Relaxed structures from a DFT study of interstitial H in amorphous In-Ga-Zn oxide (In:Ga:Zn = 10:1:1)

They can include metastable forms and reference structures, such as a clean host or a free molecule. Learned potentials proposed many of the starting structures, and made any amorphous part.

A periodic cell (Ga6HIn60O105Zn6, charge +1), relaxed in r2SCAN:
178
Lattice="13.3499 0 0 0 13.3499 0 0 0 13.3499" pbc="T T T"
O 3.636 3.514 0.086
O 7.358 3.627 0.077
O 11.031 8.475 0.051
In 10.366 12.818 0.317
O 9.447 5.838 0.426
Zn 0.582 0.522 0.548
O 11.649 11.092 0.453
In 7.597 1.487 0.591
O 0.381 4.083 0.697
O 6.241 9.738 0.694
In 4.034 1.484 0.858
In 2.248 5.001 0.933
O 0.808 9.149 1.033
O 3.998 12.598 1.004
In 12.196 2.687 1.053
O 1.412 12.234 1.134
O 5.702 5.425 1.41
In 12.784 7.478 1.41
Zn 0.04 10.947 1.515
O 4.17 8.006 1.732
O 8.686 10.488 1.732
In 5.701 11.633 1.66
In 10.406 9.528 1.752
O 7.196 13.119 1.803
O 5.437 2.38 2.188
Ga 9.626 6.152 2.196
O 13.215 1.306 2.309
In 6.934 4.123 2.348
O 1.233 6.705 2.254
O 10.157 13.202 2.317
In 2.342 8.596 2.395
O 10.967 3.373 2.539
In 7.267 8.981 2.49
O 2.835 1.539 2.634
O 7.984 2.288 2.6
O 11.453 6.224 2.6
O 9.118 7.888 2.575
O 3.183 4.891 2.834
In 2.792 12.634 2.901
In 4.788 6.404 3.009
O 11.989 8.923 2.964
In 8.614 12.019 3.147
O 12.764 11.782 3.192
O 8.615 5.108 3.349
O 2.489 10.498 3.355
O 6.662 10.741 3.418
In 11.829 0.247 3.526
In 6.399 0.966 3.503
O 4.881 12.728 3.51
In 4.053 3.12 3.637
O 0.619 3.888 3.694
O 6.446 7.466 3.667
In 9.546 2.705 3.881
In 12.075 4.588 3.878
In 1.213 1.923 3.967
O 5.615 4.598 4.089
In 1.661 5.711 4.118
O 3.125 7.506 4.172
Zn 11.595 7.43 4.283
H 2.33 10.416 4.315
In 11.917 10.498 4.516
O 9.889 10.905 4.485
In 8.074 6.767 4.81
O 7.622 13.043 4.751
O 2.121 13.339 4.831
O 10.373 1.007 4.851
O 5.349 1.953 5.041
O 13.016 6.201 4.967
In 5.856 11.693 5.141
O 13.013 1.166 5.207
O 2.769 2.665 5.316
O 10.894 3.737 5.395
O 8.151 2.769 5.505
O 10.099 6.678 5.492
Ga 3.621 8.473 5.609
O 7.985 8.71 5.628
O 11.94 8.763 5.806
O 4.835 9.892 5.836
Zn 3.834 0.964 5.924
In 6.289 3.66 5.851
O 2.134 5.464 6.108
O 2.281 9.669 6.146
O 13.005 11.255 6.12
In 8.944 0.518 6.275
In 9.079 10.438 6.341
In 0.705 12.985 6.345
O 7.396 5.448 6.403
O 4.538 12.615 6.473
In 11.859 2.178 6.688
In 9.264 4.119 6.683
Ga 10.722 7.738 6.856
In 6.39 8.947 6.904
In 0.34 9.416 6.856
O 7.088 10.973 6.928
In 0.23 5.762 6.975
O 4.474 7.575 7.008
In 2.908 3.793 7.079
O 9.97 12.126 7.281
O 4.981 4.266 7.426
In 3.524 11.031 7.354
O 13.113 3.739 7.48
O 9.927 2.133 7.553
O 7.519 0.46 7.726
O 1.001 7.597 7.769
O 9.84 9.049 7.765
O 12.719 0.506 7.862
O 3.801 1.876 7.879
In 5.872 6.081 8.001
O 11.851 6.792 7.978
O 1.916 12.325 8.037
O 9.403 5.038 8.462
In 2.915 7.759 8.625
O 6.953 7.893 8.564
O 13.015 9.91 8.739
In 6.758 12.162 8.675
O 7.229 3.074 8.775
O 2.174 4.737 8.796
In 11.359 12.133 8.819
O 2.915 9.815 9.093
O 4.731 11.847 9.095
In 3.263 0.206 9.165
In 8.59 1.502 9.218
In 5.209 2.898 9.191
In 0.491 3.689 9.477
Ga 0.058 0.783 9.614
In 10.83 5.875 9.615
O 4.392 6.718 9.616
In 13.084 7.943 9.681
In 9.276 9.288 9.717
O 1.711 1.581 9.815
Ga 8.217 4.409 9.763
O 6.735 5.435 9.859
O 7.853 10.849 9.946
In 1.1 10.966 9.897
O 10.199 0.289 10.05
O 12.461 2.252 10.189
O 12.69 5.38 10.241
O 12.973 12.461 10.194
O 7.301 0.189 10.413
O 1.654 7.328 10.396
O 10.624 10.789 10.38
O 4.513 1.215 10.527
O 10.975 7.888 10.488
In 6.456 7.397 10.582
O 9.132 3.002 10.722
In 2.955 5.575 10.735
In 4.17 10.579 10.826
Zn 9.002 12.303 10.823
O 4.389 3.924 10.885
O 2.58 12.025 10.995
O 9.321 5.593 11.092
O 5.655 9.184 11.291
O 0.214 9.514 11.32
O 1.477 4.076 11.376
Ga 5.806 0.216 11.486
In 10.917 1.765 11.477
O 8.292 8.505 11.453
In 2.85 2.475 11.565
In 11.684 10.021 11.999
O 5.569 11.819 11.991
In 7.225 10.412 12.164
In 13.04 4.899 12.259
In 9.74 7.278 12.296
O 5.809 6.596 12.362
In 1.547 8.18 12.41
O 3.189 9.47 12.45
In 9.228 4.076 12.638
O 8.895 11.676 12.608
O 11.302 3.624 12.656
In 5.421 4.606 12.847
O 2.868 6.389 12.794
O 13.23 6.863 12.839
O 2.298 1.025 12.95
Zn 2.657 12.296 12.923
O 5.783 1.285 12.958
O 9.44 1.317 13.024
O 12.113 0.859 13.133
In 4.765 8.23 13.135

A periodic cell (Ga6HIn60O105Zn6, charge +1), relaxed in HSE06:
178
Lattice="13.3499 0 0 0 13.3499 0 0 0 13.3499" pbc="T T T"
O 11.024 8.515 -0.001
O 3.647 3.505 0.079
O 7.37 3.635 0.066
In 10.353 12.806 0.339
O 9.469 5.866 0.4
O 11.661 11.113 0.445
Zn 0.588 0.537 0.572
In 7.603 1.503 0.6
O 0.383 4.068 0.693
O 6.261 9.761 0.7
In 4.046 1.485 0.863
In 2.249 4.975 0.929
O 0.82 9.138 1.045
O 4.017 12.597 1.018
In 12.191 2.694 1.073
O 1.42 12.248 1.151
O 5.699 5.41 1.403
In 12.8 7.478 1.433
Zn 0.053 10.951 1.532
O 4.153 7.983 1.702
In 10.414 9.535 1.706
In 5.725 11.654 1.679
O 8.72 10.523 1.789
O 7.207 13.138 1.825
O 5.439 2.379 2.194
Ga 9.623 6.18 2.173
O 13.214 1.319 2.328
In 6.937 4.133 2.348
O 1.232 6.712 2.281
O 10.163 13.212 2.327
In 2.351 8.586 2.399
O 9.126 7.921 2.496
In 7.294 9.008 2.496
O 2.841 1.544 2.636
O 7.983 2.31 2.604
O 10.972 3.355 2.568
O 11.45 6.222 2.595
O 3.178 4.889 2.824
In 2.808 12.642 2.907
In 4.797 6.411 2.988
O 11.967 8.93 2.951
O 12.716 11.777 3.195
In 8.633 12.043 3.182
O 8.598 5.152 3.32
O 2.496 10.496 3.342
O 6.658 10.749 3.421
In 11.833 0.255 3.53
In 6.4 0.973 3.509
O 4.89 12.736 3.518
In 4.054 3.123 3.627
O 6.473 7.462 3.622
O 0.604 3.88 3.714
In 9.544 2.685 3.892
In 12.063 4.587 3.887
In 1.217 1.923 3.977
O 5.607 4.608 4.072
In 1.657 5.695 4.112
O 3.149 7.504 4.167
Zn 11.592 7.433 4.276
H 2.344 10.414 4.298
In 11.895 10.496 4.524
O 9.883 10.934 4.545
O 10.357 0.991 4.845
In 8.058 6.765 4.821
O 7.617 13.052 4.763
O 2.093 13.345 4.813
O 5.36 1.976 5.03
O 13.007 6.189 4.964
In 5.857 11.69 5.141
O 13.006 1.172 5.218
O 2.784 2.667 5.313
O 10.88 3.733 5.399
O 8.143 2.795 5.497
O 10.087 6.72 5.474
Ga 3.619 8.473 5.612
O 7.962 8.705 5.634
In 6.286 3.689 5.827
O 11.952 8.767 5.807
O 4.839 9.889 5.846
Zn 3.858 0.975 5.925
O 2.112 5.43 6.094
O 2.291 9.675 6.142
O 13.041 11.237 6.089
In 8.965 0.485 6.292
In 0.696 12.978 6.339
O 7.389 5.452 6.401
In 9.065 10.425 6.367
O 4.529 12.604 6.449
In 11.863 2.186 6.696
In 9.258 4.091 6.691
In 0.356 9.408 6.841
Ga 10.732 7.743 6.851
In 6.379 8.95 6.905
O 7.086 10.97 6.937
In 0.227 5.755 6.962
O 4.444 7.573 7.012
In 2.92 3.791 7.074
In 3.523 11.037 7.347
O 9.98 12.111 7.302
O 4.987 4.263 7.419
O 9.927 2.11 7.545
O 13.069 3.757 7.501
O 7.556 0.439 7.748
O 1.013 7.581 7.742
O 9.814 9.024 7.77
O 12.724 0.515 7.863
O 3.812 1.877 7.887
In 5.835 6.084 8.01
O 11.854 6.787 7.971
O 1.932 12.34 8.022
O 9.413 5 8.461
In 2.903 7.769 8.63
O 6.877 7.886 8.555
O 13.079 9.878 8.732
In 6.766 12.156 8.684
O 7.212 3.061 8.825
O 2.158 4.68 8.793
In 11.327 12.197 8.854
O 2.933 9.818 9.087
O 4.737 11.854 9.084
In 3.275 0.207 9.159
In 8.587 1.51 9.233
In 5.195 2.899 9.198
In 0.46 3.684 9.484
Ga 0.077 0.774 9.612
In 10.83 5.871 9.596
O 4.351 6.695 9.609
In 13.08 7.954 9.664
In 9.319 9.318 9.73
O 1.726 1.554 9.825
Ga 8.213 4.413 9.763
O 6.743 5.455 9.848
O 7.879 10.859 9.94
In 1.11 10.956 9.9
O 10.189 0.306 10.077
O 12.473 2.222 10.215
O 12.985 12.449 10.167
O 12.651 5.332 10.267
O 7.298 0.19 10.417
O 1.619 7.31 10.381
O 10.664 10.794 10.38
O 4.513 1.212 10.531
O 10.987 7.874 10.454
In 6.451 7.399 10.579
O 9.138 3.012 10.732
In 2.926 5.554 10.72
In 4.174 10.574 10.818
O 4.376 3.918 10.882
Zn 8.973 12.334 10.856
O 2.583 11.995 11.005
O 9.326 5.606 11.076
O 5.669 9.191 11.288
O 0.222 9.512 11.324
O 1.459 4.054 11.37
O 8.3 8.499 11.417
Ga 5.804 0.217 11.488
In 10.919 1.775 11.507
In 2.843 2.472 11.563
In 11.716 10.056 12.002
O 5.575 11.813 11.961
In 7.227 10.413 12.148
In 13.038 4.896 12.273
O 5.767 6.605 12.347
In 9.756 7.294 12.265
In 1.538 8.149 12.402
O 3.194 9.413 12.41
In 9.225 4.115 12.622
O 8.91 11.63 12.612
O 11.285 3.623 12.683
In 5.408 4.617 12.847
O 2.806 6.337 12.774
O 13.214 6.852 12.87
Zn 2.662 12.315 12.933
O 2.316 1.031 12.957
O 5.797 1.262 12.975
O 9.416 1.253 13.002
In 4.789 8.263 13.135
O 12.105 0.879 13.162

A periodic cell (Ga6HIn60O105Zn6, charge +1), relaxed in r2SCAN:
178
Lattice="13.3499 0 0 0 13.3499 0 0 0 13.3499" pbc="T T T"
O 3.647 3.524 0.107
O 7.315 3.646 0.119
O 11.025 8.426 0.057
In 10.359 12.823 0.316
O 9.386 5.811 0.449
O 11.606 11.056 0.388
Zn 0.591 0.491 0.586
In 7.58 1.463 0.61
O 0.421 4.047 0.676
O 6.203 9.741 0.736
In 4.02 1.472 0.909
In 2.254 5.047 0.942
H 6.176 6.145 0.897
O 0.749 9.148 0.978
In 12.209 2.675 1.056
O 3.988 12.601 1.064
O 1.408 12.188 1.19
O 5.71 5.476 1.438
In 12.758 7.466 1.385
Zn 13.322 10.94 1.471
O 4.174 7.867 1.698
In 10.404 9.531 1.726
O 8.683 10.501 1.718
In 5.668 11.614 1.739
O 7.165 13.118 1.836
O 5.445 2.438 2.211
Ga 9.633 6.153 2.208
O 1.229 6.696 2.201
In 2.347 8.612 2.223
O 13.225 1.294 2.313
O 10.173 13.165 2.328
In 6.952 4.096 2.403
In 7.294 9.006 2.497
O 8.001 2.267 2.616
O 10.993 3.345 2.565
O 11.46 6.198 2.602
O 9.135 7.896 2.562
O 2.864 1.544 2.682
O 3.219 4.95 2.859
O 11.977 8.919 2.95
In 2.797 12.509 2.977
In 4.728 6.484 3.208
O 12.761 11.748 3.2
In 8.606 12.019 3.161
O 2.901 10.342 3.322
O 8.607 5.113 3.356
In 11.845 0.232 3.537
In 6.397 0.981 3.535
O 6.676 10.741 3.468
O 6.508 7.428 3.598
O 4.892 12.75 3.575
In 4.032 3.14 3.666
O 0.668 3.908 3.686
In 9.569 2.676 3.903
In 12.107 4.566 3.897
In 1.221 1.919 3.969
O 5.627 4.632 4.09
In 1.655 5.792 4.118
O 3.052 7.664 4.168
Zn 11.607 7.421 4.27
In 11.867 10.493 4.524
O 9.833 10.853 4.492
In 8.078 6.763 4.844
O 7.631 13.053 4.778
O 2.108 13.303 4.838
O 10.377 0.972 4.865
Ga 3.307 9.36 4.875
O 13.023 6.195 4.982
O 5.349 1.99 5.056
O 13.019 1.165 5.192
In 5.878 11.735 5.209
O 2.768 2.64 5.346
O 10.9 3.723 5.404
O 8.151 2.786 5.5
O 10.109 6.701 5.491
O 7.908 8.675 5.69
O 11.968 8.749 5.782
O 4.769 9.983 5.821
Zn 3.837 0.977 5.948
In 6.298 3.681 5.873
O 2.171 5.463 6.085
O 2.183 9.936 6.207
O 12.817 11.315 6.202
In 8.971 0.48 6.312
In 0.691 12.948 6.342
O 7.417 5.447 6.442
In 9.016 10.396 6.352
O 4.568 12.674 6.558
In 11.875 2.166 6.697
In 9.277 4.085 6.714
Ga 10.755 7.745 6.858
In 6.288 8.907 6.941
In 0.305 9.47 6.852
In 0.292 5.776 6.997
O 7.032 10.931 6.986
In 2.924 3.803 7.085
O 4.717 7.542 7.139
O 9.914 12.079 7.306
In 3.532 11.074 7.419
O 13.124 3.742 7.465
O 4.997 4.257 7.458
O 9.929 2.117 7.562
O 7.513 0.455 7.736
O 1.039 7.658 7.731
O 12.725 0.505 7.836
O 9.914 9.082 7.761
O 3.774 1.889 7.918
O 11.887 6.801 7.991
In 5.926 6.078 8.053
O 1.886 12.338 8.084
O 9.416 5.027 8.483
In 3.012 7.774 8.5
O 7.177 8.052 8.738
O 12.949 9.966 8.729
In 6.719 12.181 8.705
O 7.243 3.072 8.8
O 2.13 4.772 8.762
In 11.395 11.907 8.751
O 2.916 9.808 9.123
In 3.219 0.223 9.2
In 8.593 1.472 9.245
In 5.221 2.859 9.19
O 4.698 11.871 9.157
In 0.482 3.649 9.462
Ga 13.34 0.748 9.598
In 10.842 5.877 9.632
In 13.08 7.955 9.636
In 9.017 9.19 9.628
O 4.398 6.757 9.712
O 1.65 1.562 9.847
Ga 8.239 4.397 9.792
O 6.75 5.438 9.898
In 1.092 10.968 9.911
O 7.756 10.859 10.009
O 10.19 0.26 10.068
O 12.425 2.236 10.177
O 12.688 5.325 10.237
O 12.917 12.419 10.174
O 1.643 7.344 10.341
O 10.492 10.69 10.328
O 7.245 0.212 10.419
O 10.962 7.862 10.508
O 4.469 1.22 10.569
In 2.908 5.595 10.693
In 6.446 7.385 10.652
O 9.114 2.976 10.758
Zn 9.037 12.227 10.783
O 4.373 3.917 10.863
In 4.143 10.573 10.859
O 2.548 12.012 11.048
O 9.324 5.551 11.116
O 0.166 9.499 11.283
O 1.489 4.067 11.353
O 5.611 9.159 11.362
Ga 5.774 0.211 11.512
In 10.906 1.735 11.482
O 8.262 8.515 11.545
In 2.815 2.454 11.588
In 11.595 9.94 11.924
O 5.523 11.82 12.032
In 7.2 10.436 12.219
In 13.045 4.866 12.251
In 9.715 7.247 12.302
In 1.507 8.167 12.347
O 5.904 6.533 12.5
O 3.135 9.479 12.506
O 8.833 11.773 12.62
O 11.313 3.608 12.67
In 9.231 4.025 12.677
In 5.411 4.472 12.719
O 2.883 6.408 12.76
O 13.236 6.828 12.828
O 2.294 1.013 12.994
O 5.76 1.311 12.975
Zn 2.659 12.263 12.978
O 12.111 0.83 13.145
O 9.453 1.405 13.102
In 4.715 8.215 13.117

A periodic cell (Ga6HIn60O105Zn6, charge +1), relaxed in HSE06:
178
Lattice="13.3499 0 0 0 13.3499 0 0 0 13.3499" pbc="T T T"
O 11.018 8.447 0.019
O 3.655 3.515 0.107
O 7.322 3.652 0.097
In 10.341 12.804 0.334
O 9.406 5.837 0.416
O 11.605 11.065 0.368
Zn 0.599 0.502 0.609
In 7.588 1.477 0.616
O 0.415 4.033 0.677
O 6.221 9.763 0.747
In 4.031 1.47 0.918
In 2.245 5.031 0.942
H 6.183 6.146 0.88
O 0.761 9.131 1.001
In 12.201 2.673 1.069
O 4.003 12.595 1.083
O 1.416 12.194 1.205
O 5.728 5.478 1.422
In 12.769 7.46 1.408
Zn 13.328 10.939 1.464
O 4.158 7.858 1.675
In 10.411 9.529 1.688
O 8.72 10.528 1.779
In 5.698 11.639 1.751
O 7.179 13.14 1.856
O 5.454 2.442 2.214
Ga 9.627 6.176 2.181
O 1.228 6.69 2.227
In 2.35 8.597 2.243
O 13.223 1.303 2.329
O 10.169 13.191 2.331
In 6.955 4.105 2.402
O 9.133 7.919 2.498
In 7.313 9.033 2.507
O 8.005 2.291 2.614
O 10.997 3.329 2.584
O 11.452 6.191 2.597
O 2.874 1.561 2.683
O 3.219 4.948 2.848
O 11.953 8.91 2.941
In 2.815 12.494 2.985
In 4.737 6.491 3.183
O 12.687 11.737 3.166
In 8.628 12.043 3.193
O 8.586 5.159 3.324
O 2.887 10.324 3.347
In 11.847 0.234 3.534
In 6.402 0.989 3.536
O 6.682 10.758 3.469
O 6.515 7.442 3.574
O 4.903 12.759 3.581
In 4.035 3.142 3.656
O 0.661 3.892 3.707
In 9.572 2.654 3.908
In 12.106 4.558 3.892
In 1.231 1.907 3.976
O 5.621 4.645 4.067
In 1.657 5.766 4.117
O 3.085 7.65 4.164
Zn 11.6 7.412 4.272
In 11.86 10.479 4.517
O 9.842 10.892 4.548
In 8.063 6.773 4.845
O 7.632 13.07 4.788
O 2.073 13.298 4.805
O 10.363 0.957 4.856
Ga 3.331 9.34 4.888
O 5.371 2.019 5.044
O 13.019 6.177 4.974
O 13.011 1.168 5.197
In 5.887 11.738 5.206
O 2.788 2.637 5.347
O 10.903 3.717 5.401
O 8.153 2.842 5.483
O 10.092 6.727 5.486
O 7.896 8.681 5.687
In 6.3 3.719 5.845
O 11.974 8.746 5.787
O 4.789 9.993 5.817
Zn 3.881 0.999 5.961
O 2.149 5.432 6.08
O 12.917 11.273 6.117
In 8.999 0.449 6.327
O 2.232 9.859 6.258
In 0.685 12.95 6.339
O 7.402 5.471 6.437
In 9.018 10.386 6.371
O 4.566 12.667 6.537
In 11.885 2.175 6.702
In 9.291 4.079 6.704
In 0.326 9.451 6.844
Ga 10.761 7.746 6.859
In 6.292 8.918 6.943
In 0.281 5.766 6.984
O 7.044 10.94 6.987
In 2.934 3.8 7.082
O 4.72 7.564 7.155
O 9.941 12.071 7.315
O 5.004 4.256 7.445
In 3.532 11.084 7.415
O 9.931 2.1 7.547
O 13.094 3.756 7.487
O 1.049 7.625 7.721
O 7.554 0.439 7.754
O 12.737 0.521 7.835
O 9.884 9.057 7.765
O 3.791 1.892 7.929
In 5.901 6.087 8.038
O 11.887 6.792 7.986
O 1.903 12.357 8.068
O 9.431 4.996 8.474
In 3.004 7.794 8.498
O 7.151 8.096 8.745
O 13.015 9.925 8.727
In 6.714 12.185 8.701
O 2.134 4.705 8.774
O 7.22 3.064 8.856
In 11.3 12.02 8.855
O 2.935 9.814 9.128
O 4.697 11.885 9.146
In 3.231 0.229 9.197
In 5.202 2.877 9.2
In 8.586 1.488 9.253
In 0.462 3.639 9.474
Ga 0.016 0.741 9.593
In 10.845 5.871 9.617
In 13.077 7.969 9.625
In 8.99 9.214 9.621
O 4.361 6.747 9.698
Ga 8.235 4.409 9.781
O 1.667 1.545 9.857
O 6.761 5.476 9.854
In 1.09 10.954 9.914
O 7.747 10.877 10.004
O 10.172 0.259 10.087
O 12.437 2.202 10.202
O 12.922 12.414 10.155
O 12.646 5.259 10.265
O 1.607 7.325 10.34
O 10.484 10.682 10.338
O 7.245 0.215 10.425
O 10.989 7.835 10.492
O 4.468 1.225 10.575
In 6.422 7.393 10.636
In 2.884 5.584 10.683
O 9.13 2.987 10.755
Zn 8.962 12.269 10.833
O 4.372 3.921 10.871
In 4.136 10.57 10.853
O 9.316 5.565 11.091
O 2.539 11.986 11.055
O 0.166 9.502 11.299
O 1.478 4.049 11.355
O 5.611 9.163 11.366
Ga 5.769 0.213 11.514
In 10.91 1.741 11.508
O 8.259 8.509 11.517
In 2.814 2.456 11.595
In 11.602 9.951 11.917
O 5.517 11.816 12.005
In 7.184 10.429 12.211
In 13.04 4.858 12.266
In 9.726 7.264 12.265
In 1.494 8.14 12.345
O 5.869 6.538 12.479
O 3.133 9.429 12.472
In 9.224 4.066 12.649
O 8.824 11.722 12.642
O 11.29 3.603 12.695
In 5.396 4.483 12.723
O 2.834 6.363 12.751
O 13.228 6.811 12.861
O 2.314 1.017 13.001
O 5.772 1.282 12.996
Zn 2.663 12.28 12.987
O 9.425 1.324 13.063
In 4.723 8.233 13.119
O 12.103 0.844 13.17

A periodic cell (Ga6HIn60O105Zn6, charge +1), relaxed in HSE06:
178
Lattice="13.3499 0 0 0 13.3499 0 0 0 13.3499" pbc="T T T"
O 3.622 3.519 0.109
O 7.353 3.634 0.065
O 11.618 11.097 0.346
In 10.335 12.816 0.319
O 9.482 5.849 0.36
Zn 0.6 0.523 0.602
In 7.594 1.492 0.601
O 0.386 4.081 0.675
O 6.216 9.81 0.676
In 4.021 1.471 0.904
In 2.24 5.027 0.942
In 12.201 2.694 1.038
O 0.773 9.155 0.997
O 3.999 12.586 1.067
O 1.413 12.213 1.196
O 5.683 5.435 1.414
In 12.791 7.48 1.395
Zn 13.329 10.959 1.455
In 10.419 9.545 1.625
O 4.203 7.965 1.661
O 8.723 10.534 1.729
In 5.7 11.633 1.742
O 7.192 13.123 1.845
Ga 9.639 6.171 2.126
O 5.436 2.399 2.206
O 1.241 6.711 2.213
In 2.371 8.619 2.236
O 13.216 1.332 2.321
In 6.915 4.129 2.32
In 7.3 8.987 2.302
O 10.161 13.177 2.321
O 9.124 7.917 2.386
O 11.002 3.368 2.546
O 7.984 2.314 2.599
O 11.457 6.22 2.57
O 2.869 1.544 2.681
O 3.198 4.944 2.851
O 11.941 8.939 2.905
In 4.795 6.459 3.023
In 2.81 12.501 2.974
O 12.675 11.771 3.152
In 8.623 12.017 3.171
O 8.615 5.134 3.28
O 2.884 10.337 3.369
In 11.83 0.271 3.517
In 6.407 0.988 3.504
O 6.731 10.656 3.493
O 4.926 12.715 3.539
In 4.048 3.154 3.636
O 6.532 7.498 3.562
O 0.674 3.912 3.722
In 9.555 2.738 3.861
In 12.125 4.582 3.851
In 1.235 1.921 3.966
O 5.637 4.64 4.083
In 1.687 5.802 4.115
O 3.111 7.644 4.129
Zn 11.58 7.441 4.23
In 11.863 10.497 4.488
O 9.827 10.87 4.549
O 10.355 1.037 4.817
In 8.018 6.675 4.76
O 7.631 13.058 4.768
O 2.068 13.306 4.801
O 13.004 6.213 4.936
H 7.306 9.174 4.851
Ga 3.356 9.315 4.883
O 5.372 1.988 5.027
O 13.008 1.191 5.198
In 5.879 11.75 5.177
O 2.796 2.651 5.334
O 10.89 3.781 5.373
O 10.012 6.854 5.412
O 8.157 2.803 5.494
O 7.763 8.758 5.602
In 6.291 3.686 5.832
O 11.985 8.769 5.754
O 4.811 10.003 5.811
Zn 3.877 1.019 5.971
O 2.118 5.455 6.092
O 12.922 11.286 6.095
In 8.943 0.597 6.27
O 2.257 9.817 6.268
In 0.673 12.975 6.329
O 7.406 5.462 6.396
In 9.058 10.581 6.42
O 4.561 12.672 6.505
In 11.88 2.209 6.682
In 9.284 4.091 6.692
Ga 10.743 7.803 6.805
In 0.328 9.466 6.827
In 0.229 5.79 6.941
O 7.061 10.981 6.978
In 2.907 3.807 7.068
O 4.712 7.606 7.131
In 6.231 9.014 7.086
O 9.965 12.235 7.293
O 4.985 4.244 7.408
In 3.504 11.116 7.395
O 9.937 2.152 7.543
O 13.081 3.785 7.482
O 7.537 0.492 7.734
O 1.009 7.623 7.718
O 9.803 9.102 7.669
O 12.72 0.543 7.846
O 3.788 1.897 7.925
O 11.833 6.816 7.924
In 5.826 6.074 7.977
O 1.892 12.389 8.054
O 9.418 5.027 8.441
In 2.963 7.813 8.481
O 7.207 8.181 8.718
O 13.035 9.924 8.712
In 6.698 12.249 8.695
O 7.195 3.093 8.849
O 2.167 4.693 8.788
In 11.307 12.17 8.846
O 2.928 9.837 9.106
O 4.689 11.906 9.116
In 3.223 0.251 9.209
In 8.573 1.531 9.243
In 5.173 2.916 9.22
In 0.465 3.693 9.472
Ga 0.04 0.787 9.601
In 10.826 5.904 9.579
O 4.345 6.761 9.626
In 13.078 7.975 9.617
In 9.045 9.263 9.604
Ga 8.217 4.448 9.746
O 6.771 5.546 9.74
O 1.68 1.585 9.86
O 7.773 10.926 9.947
In 1.081 10.974 9.899
O 10.169 0.313 10.074
O 12.444 2.247 10.19
O 12.644 5.341 10.238
O 12.937 12.46 10.162
O 1.617 7.343 10.334
O 10.516 10.746 10.276
O 7.248 0.25 10.413
O 10.949 7.886 10.416
O 4.47 1.253 10.573
In 6.428 7.439 10.558
O 9.137 3.026 10.716
In 2.916 5.606 10.688
In 4.125 10.587 10.837
Zn 8.963 12.313 10.81
O 4.377 3.962 10.898
O 9.29 5.605 11.049
O 2.535 12.01 11.033
O 5.611 9.2 11.305
O 0.163 9.524 11.284
O 1.462 4.093 11.358
Ga 5.768 0.244 11.505
In 10.915 1.775 11.496
O 8.263 8.556 11.477
In 2.825 2.51 11.609
In 11.604 10.014 11.879
O 5.519 11.84 11.955
In 7.178 10.458 12.141
In 13.027 4.898 12.249
In 9.714 7.3 12.228
O 5.814 6.586 12.323
In 1.494 8.166 12.335
O 3.142 9.433 12.442
In 9.214 4.096 12.607
O 8.852 11.707 12.598
O 11.286 3.626 12.66
O 2.842 6.388 12.763
O 13.22 6.849 12.839
In 5.385 4.624 12.861
O 2.307 1.03 12.982
O 5.773 1.26 13.011
O 9.424 1.307 13.029
Zn 2.661 12.3 12.971
In 4.715 8.187 13.065
O 12.108 0.871 13.156
O 11.02 8.493 13.295
